Relaxed structures: Fm-3m Cu(111) on R-3 Te4O9(0001)

13 cells of Cu(111) on 1 of Te4O9(0001), with [4-1-3] along [11-20]; the film is strained by +2.2% and +2.2% in the plane and −1.4% along its normal. The learned potential PET-MAD placed the film on the substrate, for up to three pairs of terminations. DFT then relaxed up to 6 Å on each side of the interface, with the rest of the substrate held and the rest of the film rigid, and the same atoms of each slab alone.

The interface (Cu78O72Te32), relaxed in r2SCAN+rVV10:
182
Lattice="9.2981 0 0 -4.649 8.0524 0 0 0 43.2" pbc="T T F"
O 1.53 0.21 6.909
O 8.354 1.224 6.913
O 4.066 6.623 6.911
Te 3.478 0.423 7.186
Te 7.194 2.804 7.189
Te 3.279 4.831 7.187
O -0.548 3.93 7.317
O 1.523 5.611 7.313
O -0.976 6.564 7.316
O 5.541 0.715 7.702
O 2.498 2.897 7.697
O 5.911 4.444 7.702
Te 0.001 0.003 8.032
Te 0.001 5.372 8.523
O 3.242 0.77 9.046
O 7.009 2.426 9.05
O 3.695 4.864 9.046
O 0.484 1.473 9.236
O -3.614 6.903 9.234
O 3.138 7.741 9.24
Te 6.106 0.572 9.519
Te 2.091 2.484 9.516
Te 5.755 5.006 9.519
O 0.901 4.12 9.654
O -1.53 5.22 9.657
O 0.635 6.774 9.658
O 4.01 1.288 11.802
O 6.178 2.829 11.802
O 3.759 3.936 11.802
Te -1.124 3.078 11.969
Te 2.545 5.54 11.969
Te -1.421 7.487 11.969
O 1.516 0.257 12.175
O 8.317 1.185 12.175
O 4.113 6.611 12.175
O 0.93 3.285 12.472
O -2.269 5.605 12.472
O 1.339 7.215 12.472
Te 4.649 2.684 12.919
Te 0 0 13.356
O -1.339 3.522 13.803
O 2.269 5.132 13.803
O -0.93 7.451 13.803
O 5.63 1.499 14.1
O 3.132 2.427 14.1
O 5.185 4.126 14.1
Te 1.421 3.25 14.306
Te -2.545 5.197 14.306
Te 1.124 7.658 14.306
O 0.639 1.396 14.472
O -3.759 6.801 14.472
O 3.12 7.908 14.472
O -0.639 3.972 16.615
O 1.529 5.513 16.615
O -0.89 6.62 16.615
Te 2.545 0.172 16.781
Te 7.877 2.118 16.781
Te 3.525 5.762 16.781
O 4.113 1.242 16.987
O 6.165 2.941 16.987
O 3.668 3.869 16.987
O 7.029 0.236 17.285
O 1.339 1.847 17.285
O 5.579 5.969 17.285
Te 0 5.368 17.732
Te 4.649 2.684 18.168
O -0.93 2.083 18.615
O 3.31 6.206 18.615
O -2.38 7.816 18.615
O 0.981 4.183 18.913
O -1.517 5.111 18.913
O 0.536 6.81 18.913
Te 1.124 2.29 19.119
Te -3.228 5.934 19.119
Te 2.104 7.881 19.119
O 5.539 1.433 19.285
O 3.12 2.539 19.285
O 5.288 4.08 19.285
O 1.519 0.059 21.385
O 8.487 1.281 21.386
O 3.943 6.703 21.381
Te 3.495 0.289 21.494
Te 7.303 2.88 21.493
Te 3.154 4.879 21.494
O -0.384 3.857 21.89
O 1.504 5.787 21.897
O -1.114 6.457 21.894
O 5.514 0.426 22.039
O 2.264 3.058 22.037
O 6.17 4.559 22.038
Te 4.65 8.047 22.569
Te 0 5.367 23.061
O 3.248 0.931 23.283
O 6.869 2.345 23.279
O 3.833 4.773 23.281
Te 5.775 0.681 23.922
Te 2.35 2.707 23.918
Te 5.822 4.654 23.921
O 1.234 4.453 24.237
O -1.403 4.743 24.235
O 0.172 6.891 24.239
O 0.762 1.782 24.268
O -3.478 6.492 24.279
O 2.723 7.824 24.28
Cu -1.13 4.343 26.248
Cu 1.45 4.902 26.244
Cu -0.321 6.854 26.247
Cu 0.627 2.39 26.275
Cu -2.892 6.316 26.277
Cu 2.258 7.397 26.279
Cu 9.292 0.001 26.354
Cu 2.538 0.639 26.395
Cu 5.02 1.268 26.393
Cu 7.47 1.88 26.398
Cu 3.237 3.065 26.39
Cu 5.679 3.716 26.39
Cu 3.93 5.534 26.392
Cu 0.004 5.359 28.248
Cu 7.867 0.394 28.332
Cu 1.06 1.035 28.331
Cu -0.711 2.918 28.293
Cu 1.751 3.491 28.295
Cu -2.49 4.774 28.297
Cu 2.469 5.958 28.292
Cu 5.018 6.604 28.332
Cu -1.752 7.197 28.291
Cu 0.747 7.811 28.295
Cu 3.582 1.639 28.37
Cu 6.084 2.274 28.371
Cu 4.283 4.118 28.368
Cu 3.954 0.183 30.336
Cu 6.447 0.808 30.343
Cu -0.354 1.443 30.339
Cu 2.149 2.059 30.344
Cu 7.174 3.305 30.339
Cu 0.365 3.922 30.33
Cu 2.856 4.532 30.336
Cu 5.387 5.155 30.341
Cu -1.404 5.77 30.331
Cu 1.078 6.381 30.332
Cu 3.582 6.995 30.332
Cu -3.192 7.633 30.334
Cu 4.662 2.675 30.362
Cu 0.03 0.007 32.359
Cu 2.533 0.627 32.359
Cu 5.036 1.246 32.359
Cu 7.54 1.865 32.359
Cu 0.745 2.485 32.359
Cu 3.248 3.104 32.359
Cu 5.751 3.724 32.359
Cu -1.043 4.343 32.359
Cu 1.46 4.963 32.359
Cu 3.963 5.582 32.359
Cu -2.831 6.201 32.359
Cu -0.328 6.821 32.359
Cu 2.175 7.44 32.359
Cu 7.902 0.413 34.365
Cu 1.107 1.033 34.365
Cu 3.61 1.652 34.365
Cu 6.113 2.272 34.365
Cu -0.681 2.891 34.365
Cu 1.822 3.51 34.365
Cu 4.325 4.13 34.365
Cu -2.469 4.749 34.365
Cu 0.034 5.369 34.365
Cu 2.537 5.988 34.365
Cu 5.041 6.607 34.365
Cu -1.754 7.227 34.365
Cu 0.749 7.846 34.365
Cu 3.968 0.208 36.36
Cu 6.471 0.827 36.36
Cu -0.324 1.447 36.36
Cu 2.18 2.066 36.36
Cu 4.683 2.686 36.36
Cu 7.186 3.305 36.36
Cu 0.392 3.924 36.36
Cu 2.895 4.544 36.36
Cu 5.398 5.163 36.36
Cu -1.397 5.783 36.36
Cu 1.107 6.402 36.36
Cu 3.61 7.021 36.36
Cu -3.185 7.641 36.36

The strained slab of Fm-3m Cu(111) alone (Cu78), relaxed in r2SCAN+rVV10:
78
Lattice="9.2981 0 0 -4.649 8.0524 0 0 0 23.04" pbc="T T F"
Cu 2.512 0.611 6.517
Cu 5.016 1.23 6.517
Cu 7.518 1.849 6.517
Cu 0.723 2.469 6.518
Cu 3.227 3.088 6.518
Cu 5.73 3.707 6.518
Cu -1.065 4.327 6.518
Cu 1.439 4.946 6.518
Cu 3.943 5.565 6.518
Cu -2.853 6.185 6.518
Cu -0.349 6.805 6.518
Cu 2.155 7.424 6.518
Cu -4.64 8.044 6.518
Cu 7.877 0.407 8.511
Cu 1.082 1.024 8.512
Cu 3.585 1.643 8.512
Cu 6.087 2.264 8.513
Cu -0.708 2.884 8.512
Cu 1.796 3.5 8.512
Cu 4.298 4.121 8.512
Cu -2.498 4.742 8.512
Cu 0.008 5.36 8.513
Cu 2.511 5.979 8.513
Cu 5.013 6.599 8.512
Cu -1.779 7.219 8.513
Cu 0.725 7.839 8.512
Cu 3.94 0.202 10.518
Cu 6.444 0.821 10.518
Cu -0.351 1.44 10.517
Cu 2.153 2.059 10.518
Cu 4.655 2.679 10.518
Cu 7.159 3.299 10.518
Cu 0.364 3.917 10.518
Cu 2.867 4.537 10.518
Cu 5.37 5.157 10.518
Cu -1.425 5.775 10.518
Cu 1.079 6.396 10.518
Cu 3.582 7.016 10.517
Cu -3.212 7.634 10.517
Cu 2.509 0.617 12.523
Cu 5.012 1.236 12.523
Cu 7.515 1.855 12.523
Cu 0.721 2.475 12.523
Cu 3.224 3.094 12.523
Cu 5.727 3.714 12.523
Cu -1.068 4.333 12.523
Cu 1.436 4.952 12.523
Cu 3.939 5.572 12.523
Cu -2.856 6.191 12.523
Cu -0.352 6.811 12.523
Cu 2.151 7.43 12.523
Cu -4.644 8.05 12.523
Cu 7.877 0.403 14.529
Cu 1.083 1.023 14.529
Cu 3.586 1.642 14.529
Cu 6.089 2.261 14.529
Cu -0.706 2.881 14.529
Cu 1.798 3.5 14.529
Cu 4.301 4.12 14.529
Cu -2.494 4.739 14.529
Cu 0.01 5.359 14.529
Cu 2.513 5.978 14.529
Cu 5.016 6.597 14.529
Cu -1.778 7.217 14.529
Cu 0.725 7.836 14.529
Cu 3.944 0.198 16.523
Cu 6.447 0.817 16.523
Cu -0.348 1.437 16.523
Cu 2.155 2.056 16.523
Cu 4.659 2.675 16.523
Cu 7.162 3.295 16.523
Cu 0.367 3.914 16.523
Cu 2.871 4.534 16.523
Cu 5.374 5.153 16.523
Cu -1.421 5.772 16.523
Cu 1.083 6.392 16.523
Cu 3.586 7.011 16.523
Cu -3.209 7.631 16.523
